Relaxed structures: amorphous Ti40Nb11Bi8Te41 oxide

A learned potential made each cell by melting and quenching, and DFT then relaxed it at 0 K.

A cell of the glass, with its volume free (Bi2Nb4O67Te14Ti13), relaxed in r2SCAN+rVV10:
100
Lattice="11.2758 0 0 0 11.2758 0 0 0 11.2758" pbc="T T T"
O 8.75 1.584 0.122
O 9.312 4.317 0.15
O 2.411 5.404 0.151
O 6.088 8.946 0.236
Te 1.306 10.006 0.224
Ti 9.113 6.164 0.445
O 11.239 8.479 0.365
Te 5.156 10.567 0.434
Ti 1.26 6.861 0.48
O 6.525 0.569 0.739
O 11.217 2.536 0.807
O 2.094 0.282 1.215
O 7.393 5.935 1.168
O 11.113 10.705 1.231
O 2.198 8.639 1.304
Te 5.86 2.857 1.52
Ti 9.501 3.021 1.482
O 8.593 9.948 1.712
Ti 8.245 0.413 1.799
O 9.676 7.105 1.835
Ti 10.118 8.944 1.805
Nb 0.659 1.235 2.143
O 7.623 2.838 2.114
O 1.203 6.49 2.261
O 5.026 10.359 2.331
O 9.796 1.276 2.437
O 5.426 4.471 2.547
O 1.85 2.567 2.633
Ti 6.583 5.949 2.784
O 5.068 1.89 2.884
O 10.048 4.077 2.865
Bi 2.611 4.508 3.037
O 5.66 7.404 3.159
Ti 1.623 8.177 3.328
O 11.153 8.898 3.269
O 7.251 0.383 3.365
Nb 5.324 0.115 3.949
O 0.649 0.55 3.943
O 2.377 9.687 3.908
Te 10.504 5.429 4.109
O 7.927 5.862 4.054
O 3.212 7.032 4.154
O 3.639 0.774 4.534
O 0.947 4.619 4.459
Ti 4.969 7.918 4.837
O 4.941 9.677 4.819
O 9.126 10.511 4.792
O 8.594 2.466 4.918
Ti 2.088 11.209 4.857
O 3.553 4.035 5.006
O 0.913 7.506 5.006
O 9.227 7.684 5.216
Ti 8.083 0.788 5.259
O 5.738 5.605 5.352
Te 5.355 3.742 5.499
O 6.26 0.65 5.607
O 9.771 4.777 5.717
O 6.602 7.94 5.722
Te 10.055 9.265 5.793
Te 7.731 6.434 5.907
Te 2.309 6.574 5.907
O 1.937 1.592 6.401
Ti 9.12 3.005 6.643
O 3.758 7.701 6.554
O 1.864 10.406 6.577
O 7.375 3.864 6.862
O 8.701 1.162 6.977
O 10.981 2.76 6.977
Te 1.424 3.486 7.005
O 8.813 9.469 7.251
O 4.875 3.778 7.378
O 1.42 7.535 7.508
O 4.035 0.594 7.71
Te 2.138 0.46 7.931
Te 5.316 10.388 8.016
O 0.467 5.037 8.207
O 9.642 6.894 8.161
O 3.107 5.763 8.368
Te 6.418 3.897 8.63
Ti 3.073 7.709 8.574
O 1.837 2.684 8.694
O 6.677 5.745 8.689
O 3.827 9.428 8.746
O 9.033 3.148 8.784
Nb 0.066 6.783 8.817
O 6.77 8.468 8.839
Nb 9.049 8.83 9.058
O 10.88 8.842 9.067
Te 8.695 1.111 9.521
O 10.587 1.124 9.472
O 5.869 11.153 9.588
Bi 10.988 3.288 9.862
O 1.816 7.602 9.944
Ti 3.616 5.382 10.033
O 4.377 7.142 10.002
O 8.804 10.395 9.997
O 4.935 4.222 10.131
Te 6.363 7.338 10.285
O 8.561 7.492 10.517
O 11.04 6.159 10.7

A cell of the glass, with its volume free (Bi3Nb3O64Te13Ti13), relaxed in r2SCAN+rVV10:
96
Lattice="11.0692 0 0 0 11.0692 0 0 0 11.0692" pbc="T T T"
Te 0.563 1.716 0.173
O 5.937 5.504 0.294
Te 4.787 0.122 0.388
Ti 1.296 5.345 0.493
Nb 9.38 4.172 0.606
Te 4.3 3.247 0.789
Te 9.375 8.407 0.825
Bi 8.152 1.074 0.889
O 6.039 1.485 0.913
O 2.53 3.97 0.861
O 0.577 0.101 1.227
O 10.329 2.432 1.381
O 10.731 5.754 1.455
O 11.067 8.584 1.647
O 8.16 9.402 1.804
O 2.016 6.548 1.916
O 2.664 9.261 1.897
Te 6.603 6.157 2.006
O 4.891 7.122 1.994
O 3.838 2.052 2.273
O 8.553 4.364 2.268
Ti 1.101 10.133 2.609
Nb 3.337 7.724 2.839
O 7.807 1.853 2.878
O 5.984 4.67 2.913
Ti 0.296 6.805 2.89
O 1.939 0.474 3.57
Te 6.616 9.303 3.612
O 6.795 7.478 3.758
O 9.91 7.555 3.789
O 10.759 10.27 3.837
Ti 3.189 1.684 3.92
Nb 7.549 3.378 3.912
O 1.531 8.253 3.933
O 4.317 8.932 3.954
O 2.294 3.332 4.068
O 0.59 5.534 4.081
O 3.301 6.33 4.393
O 8.25 9.859 4.457
O 4.684 0.533 4.587
O 7.701 5.298 4.757
O 5.931 2.936 4.899
Bi 10.552 1.275 4.995
Ti 9.892 8.976 4.957
O 8.933 2.939 5.074
Ti 1.914 4.742 5.065
O 6.205 9.46 5.556
Ti 4.323 10.06 5.568
Te 9.112 5.826 5.819
Ti 1.824 8.33 5.806
O 3.198 1.822 6.004
Te 4.634 6.298 5.957
O 2.518 10.132 5.996
Ti 5.371 1.774 6.195
O 0.697 3.906 6.246
O 3.485 4.736 6.238
O 8.815 7.667 6.157
O 0.182 8.912 6.217
O 9.517 10.898 6.178
O 3.884 8.01 6.373
Ti 7.724 10.547 6.361
O 7.046 1.119 6.454
O 1.471 6.674 6.555
O 0.61 1.111 6.886
O 4.818 10.945 7.165
Te 2.39 0.867 7.434
O 8.019 5.417 7.452
O 4.969 2.833 7.655
O 4.656 5.855 7.968
O 7.661 9.807 7.99
Te 0.433 3.805 8.127
Ti 3.736 4.058 8.152
O 10.543 5.658 8.21
O 2.251 2.658 8.343
Ti 1.008 6.843 8.379
O 2.338 8.246 8.445
O 1.877 4.991 8.46
Bi 5.629 9.381 8.629
Te 8.548 6.632 8.858
O 10.812 8.213 8.992
Te 10.474 10.138 8.976
O 6.699 7.064 9.264
O 1.169 10.418 9.57
O 4.212 4.407 9.888
Ti 5.113 6.158 9.864
O 3.711 10.226 9.892
O 10.363 1.156 9.979
Te 2.453 8.805 10.247
O 1.433 6.572 10.299
O 4.152 7.607 10.308
O 6.202 10.654 10.288
O 8.723 5.541 10.408
O 3.833 1.68 10.727
O 0.125 4.062 10.669
O 9.515 9.86 10.66
O 8.205 2.979 10.943

A cell of the glass, with its volume free (Bi2Nb4O65Te13Ti13), relaxed in r2SCAN+rVV10:
97
Lattice="11.1039 0 0 0 11.1039 0 0 0 11.1039" pbc="T T T"
O 1.512 5.748 0.049
Te 0.946 9.979 0.022
Te 7.555 2.857 0.293
O 3.668 9.423 0.307
Te 8.679 9.484 0.418
O 8.43 4.483 0.725
O 3.408 0.933 0.759
O 5.32 6.937 0.955
O 9.194 1.9 1.083
Te 0.971 4.267 1.071
O 7.871 7.816 1.291
O 10.235 8.955 1.437
Nb 4.643 10.704 1.483
O 6.489 2.272 1.716
O 2.714 3.73 1.673
O 2.793 7.503 1.713
O 0.183 0.589 2.208
O 5.786 9.326 2.159
Ti 6.194 7.539 2.561
O 2.765 10.142 2.58
O 0.945 5.38 2.675
Te 10.339 7.424 2.775
Te 9.767 1.612 2.878
O 7.044 5.896 2.961
O 4.877 0.543 3.146
O 10.998 2.994 3.127
Ti 2.691 8.415 3.228
Bi 1.98 0.994 3.341
Te 3.364 4.555 3.347
O 8.147 3.226 3.447
O 4.536 3.12 3.454
O 0.795 8.235 3.496
Ti 6.334 2.558 3.627
O 4.507 7.289 3.561
O 9.717 5.499 3.935
O 9.252 8.303 4.019
Ti 7.977 4.96 4.177
O 2.087 3.696 4.391
Ti 0.29 4.611 4.418
O 6.61 8.023 4.489
O 4.157 9.52 4.593
O 6.641 1.228 4.813
O 0.962 0.052 5.002
O 6.431 3.894 5.002
Ti 5.131 11.073 4.962
O 2.693 7.539 5.075
Ti 8.066 9.005 5.313
O 8.722 10.702 5.302
Te 4.775 7.838 5.413
O 0.736 5.949 5.494
O 10.541 3.526 5.69
O 4.564 5.704 5.807
O 3.906 0.857 5.955
O 7.778 5.678 6.022
O 6.41 10.082 6
Te 1.202 7.707 6.301
Nb 7.733 0.577 6.668
Nb 6.268 4.82 6.727
O 8.639 2.231 6.761
O 8.517 8.427 6.95
O 2.255 9.452 6.866
Te 1.278 11.057 6.88
O 2.065 4.188 6.992
O 4.665 3.457 7.175
O 10.777 10.137 7.306
Te 9.775 3.615 7.381
Ti 3.376 5.33 7.4
O 6.133 1.128 7.548
Ti 4.378 1.698 7.584
O 2.272 6.87 7.64
O 11.052 2.487 8.147
O 2.59 1.925 8.231
O 5.241 5.764 8.194
O 8.377 10.837 8.172
O 6.926 3.955 8.27
Ti 9.49 9.233 8.281
O 10.632 7.705 8.405
Ti 1.579 3.491 8.616
O 0.302 4.971 8.881
O 4.083 11.039 8.884
O 3.27 4.624 9.14
Ti 5.177 4.058 9.29
Te 5.685 10.142 9.277
O 4.643 2.32 9.609
O 5.177 8.364 9.687
O 1.617 0.025 9.813
Nb 0.256 6.622 9.78
O 8.312 8.606 9.874
Ti 2.946 1.424 10.151
O 1.336 8.284 10.332
O 10.276 10.068 10.291
O 1.812 2.834 10.463
Bi 7.599 6.242 10.816
O 9.879 6.502 10.793
O 6.032 4.324 10.864
O 5.905 10.903 11.047
Te 3.778 7.561 11.063

A cell of the glass, with its volume free (Bi3Nb3O66Te14Ti13), relaxed in r2SCAN+rVV10:
99
Lattice="11.2377 0 0 0 11.2377 0 0 0 11.2377" pbc="T T T"
O 2.157 8.828 0.233
Ti 8.991 2.719 0.328
O 7.249 6.806 0.267
O 7.902 4.296 0.446
O 7.948 9.554 0.4
Ti 1.477 6.987 0.535
O 9.904 7.667 0.579
O 9.701 0.888 0.719
O 0.39 5.329 0.702
O 3.029 6.125 0.73
Ti 0.147 0.31 0.895
O 3.942 2.255 0.856
Ti 3.519 4.366 0.861
O 5.41 4.547 1.141
O 6.365 11.209 1.058
O 0.89 2.031 1.513
Te 8.869 6.552 1.639
Te 6.473 9.14 1.575
O 7.21 2.287 1.838
O 2.047 11.216 1.843
Nb 0.359 3.938 1.883
O 9.842 3.349 1.98
Ti 2.767 1.674 2.246
O 2.474 3.829 2.238
O 1.024 7.49 2.215
O 11.098 10.275 2.376
O 7.735 7.887 2.508
Te 6.62 3.941 2.727
O 4.388 0.377 2.815
Nb 6.306 0.837 2.905
Te 1.58 9.625 2.96
O 6.748 10.013 3.2
O 9.918 7.059 3.299
O 5.458 2.676 3.481
O 0.269 4.85 3.518
O 8.101 0.739 3.806
O 5.179 5.452 3.765
O 2.746 1.798 4.023
Ti 0.631 6.661 3.982
Bi 9.264 9.151 4.023
O 2.514 6.483 4.183
O 7.995 3.411 4.494
O 0.339 8.703 4.453
O 1.785 10.741 4.606
Ti 3.779 0.283 4.655
Te 9.19 1.967 4.781
O 5.709 0.466 4.877
Te 3.783 5.326 4.953
O 4.056 9.593 4.976
Bi 9.309 5.431 5.296
O 8.465 7.87 5.6
O 10.252 10.832 5.574
O 0.005 6.344 5.652
O 4.371 6.782 6.087
Ti 0.806 9.818 6.06
O 10.172 3.659 6.242
O 3.642 0.984 6.372
O 8.397 1.439 6.444
Ti 3.881 8.585 6.39
O 2.073 8.6 6.564
Te 1.863 1.81 6.811
Bi 6.349 0.341 6.902
O 7.981 9.992 7.113
O 1.354 0.013 7.216
O 8.737 5.914 7.336
O 5.2 4.622 7.356
O 5.095 9.791 7.422
Nb 8.075 7.639 7.471
O 10.725 9.271 7.451
Te 9.672 10.901 7.46
O 6.32 7.329 7.898
O 2.661 5.695 8.016
O 0.125 2.062 8.076
Te 0.948 6.487 8.119
O 2.794 2.566 8.244
Te 6.281 3.408 8.286
Te 10.123 3.437 8.273
Ti 4.485 6.217 8.278
O 3.813 8.019 8.46
O 0.192 4.795 8.57
O 8.978 7.996 9.116
O 7.262 4.643 9.224
Te 5.079 9.322 9.314
O 6.15 11.055 9.44
O 8.842 10.598 9.623
O 5.147 2.99 9.748
O 3.624 10.407 9.8
O 4.963 5.821 9.908
O 0.975 7.122 9.879
Te 1.645 9.829 9.947
Te 3.409 2.052 10.109
O 7.776 1.876 10.293
O 10.209 3.209 10.406
Ti 9.423 9.021 10.536
Ti 7.509 0.166 10.641
O 1.425 0.394 10.593
O 2.646 3.73 10.556
Ti 6.562 5.265 10.934
O 11.035 9.857 10.875

A cell of the glass, with its volume free (Bi2Nb4O65Te13Ti13), relaxed in r2SCAN+rVV10:
97
Lattice="11.1261 0 0 0 11.1261 0 0 0 11.1261" pbc="T T T"
Te 5.076 6.944 0.114
Ti 0.241 8.121 0.106
O 0.388 3.479 0.173
Nb 10.754 0.574 0.28
Ti 10.54 4.99 0.314
O 8.732 5.668 0.257
O 5.366 1.857 0.368
O 5.217 5.074 0.546
O 9.092 10.635 0.52
O 2.975 2.782 0.797
Te 4.205 0.496 1.093
O 9.841 8.13 1.43
Te 8.267 9.232 1.435
O 10.15 1.802 1.642
O 5.55 10.532 1.927
O 10.719 5.532 2.009
O 2.633 5.008 2.093
O 1.032 8.173 2.065
O 0.336 10.902 2.369
Ti 2.636 3.206 2.553
O 6.215 7.941 2.636
O 3.645 7.626 2.821
Bi 7.183 5.986 2.929
O 3.058 10.071 2.901
Ti 10.755 7.088 3.01
O 1.244 2.144 3.128
O 4.276 2.446 3.094
O 6.949 3.542 3.098
Ti 4.853 9.133 3.066
O 8.566 9.892 3.156
Ti 1.351 9.554 3.325
Te 10.707 1.268 3.402
Nb 3.006 6.097 3.571
O 9.015 7.068 3.679
O 4.779 5.504 4.045
Te 5.918 2.372 4.059
O 1.101 6.375 4.128
O 10.181 3.509 4.185
O 10.909 8.655 4.205
O 2.551 4.028 4.429
Ti 9.132 8.942 4.779
O 5.122 9.623 4.776
O 0.825 0.04 4.922
O 6.988 5.759 5.018
O 2.247 8.976 5.147
O 7.377 8.406 5.301
Te 8.904 3.691 5.53
O 5.522 3.418 5.568
O 3.121 6.403 5.652
O 9.499 10.48 5.681
Te 1.473 3.241 5.764
Te 3.242 10.446 5.819
Nb 5.14 5.517 6.007
O 9.301 5.427 6.094
Te 1.332 6.776 6.24
O 5.454 7.296 6.456
O 9.489 7.861 6.508
Ti 6.051 9.143 6.532
O 1.09 4.876 6.649
Nb 7.79 6.766 6.575
O 2.895 2.397 6.69
Te 11.102 11.02 6.714
O 10.086 2.925 6.791
O 6.616 10.947 7.012
O 4.249 9.597 7.189
O 1.949 10.837 7.234
O 6.731 5.323 7.342
O 4.112 4.577 7.378
O 11.067 9.398 7.715
Te 4.539 2.778 7.83
O 7.305 8.422 7.781
O 8.143 1.923 8.12
O 1.961 6.874 8.072
Ti 9.355 8.597 8.307
O 8.729 6.562 8.52
O 8.842 10.384 8.618
Te 7.329 0.349 8.675
Ti 9.958 2.708 8.657
O 0.694 2.793 8.673
O 3.462 2.289 9.363
O 5.555 3.605 9.364
O 9.51 4.198 9.54
O 4.18 6.743 9.63
Bi 2.272 10.166 9.625
Te 7.81 5.425 9.737
Ti 2.306 6.363 9.721
O 9.979 1.323 9.933
O 10.098 8.225 9.917
O 2.741 4.58 10.133
Ti 1.712 2.904 10.172
O 6.783 7.125 10.494
O 0.525 6.209 10.649
O 2.083 8.082 10.566
O 1.432 1.02 10.68
O 4.151 10.5 10.696
Ti 4.533 3.457 10.839
O 0.498 9.957 11.013

A cell of the glass, with its volume free (Bi3Nb3O64Te13Ti13), relaxed in r2SCAN+rVV10:
96
Lattice="11.0858 0 0 0 11.0858 0 0 0 11.0858" pbc="T T T"
Te 1.085 3.46 0.088
O 10.555 4.735 0.165
Bi 4.047 5.276 0.215
O 9.082 10.419 0.231
Nb 10.206 0.841 0.373
O 8.486 7.576 0.586
Ti 6.842 3.008 0.753
O 7.298 1.21 0.945
O 2.611 2.244 0.873
Ti 6.837 8.092 0.889
O 1.975 4.851 0.957
O 2.481 9.407 1.225
Bi 1.546 7.459 1.34
O 6.655 9.959 1.326
O 0.098 2.432 1.421
Te 9.31 5.108 1.56
O 5.446 3.498 1.717
O 8.474 3.37 1.795
O 9.576 0.903 2.345
Ti 7.983 10.914 2.303
O 4.109 5.716 2.455
O 6.4 7.567 2.632
O 4.157 0.771 2.746
Te 2.472 1.665 2.671
O 8.819 9.349 2.821
O 10.449 4.413 2.97
O 0.078 7.951 2.956
Ti 9.963 2.644 3.242
O 3.09 3.245 3.368
Ti 4.731 4.287 3.37
Te 4.517 8.111 3.416
O 6.542 4.866 3.735
O 7.137 0.224 3.825
O 8.832 6.689 3.751
Nb 9.721 8.305 4.021
Ti 5.318 0.473 4.169
O 5.108 9.708 4.192
O 5.765 2.399 4.333
O 8.594 2.753 4.448
Ti 6.981 6.503 4.379
O 0.193 2.171 4.452
O 2.747 8.347 4.557
O 5.206 7.115 4.831
O 4.264 4.566 5.248
O 9.528 10.102 5.289
O 7.839 8.214 5.376
Te 7.072 3.152 5.489
O 0.225 8.5 5.632
Te 1.727 7.301 5.726
O 4.672 0.589 5.903
O 7.341 5.784 6.035
Ti 0.623 2.197 6.217
O 2.553 2.419 6.283
Te 7.934 9.961 6.329
O 7.477 1.634 6.614
O 0.793 4.194 6.6
O 0.821 0.325 6.654
O 9.927 6.165 6.665
Te 3.426 4.01 6.814
Ti 10.829 9.997 6.958
Ti 8.178 6.97 7.119
Te 3.664 10.694 7.175
O 10.221 2.378 7.295
O 2.511 7.886 7.313
O 8.888 8.736 7.487
O 4.973 3.154 7.554
O 9.314 11.061 7.633
O 5.272 9.91 7.849
Te 10.681 4.936 7.873
O 6.526 7.478 7.886
Nb 8.612 1.713 8.272
O 8.094 3.641 8.386
O 0.259 9.036 8.352
O 3.59 0.917 8.504
O 0.881 6.169 8.51
O 8.607 6.237 8.908
Te 5.347 8.316 9.146
Ti 1.619 7.764 9.189
O 7.279 0.785 9.288
Ti 4.569 2.388 9.306
Te 7.107 4.986 9.295
O 2.565 9.482 9.362
O 3.327 3.548 9.723
O 6.92 9.161 9.948
O 9.646 1.874 9.993
Bi 9.417 8.629 10.003
O 6.062 3.352 10.098
O 2.818 6.951 10.394
O 5.045 1.185 10.717
O 0.38 7.952 10.718
O 4.754 9.777 10.727
Ti 6.378 11.058 10.754
O 5.758 7.014 10.901
Te 2.963 10.54 10.869
O 0.652 0.092 10.964
O 7.747 4.703 11.066
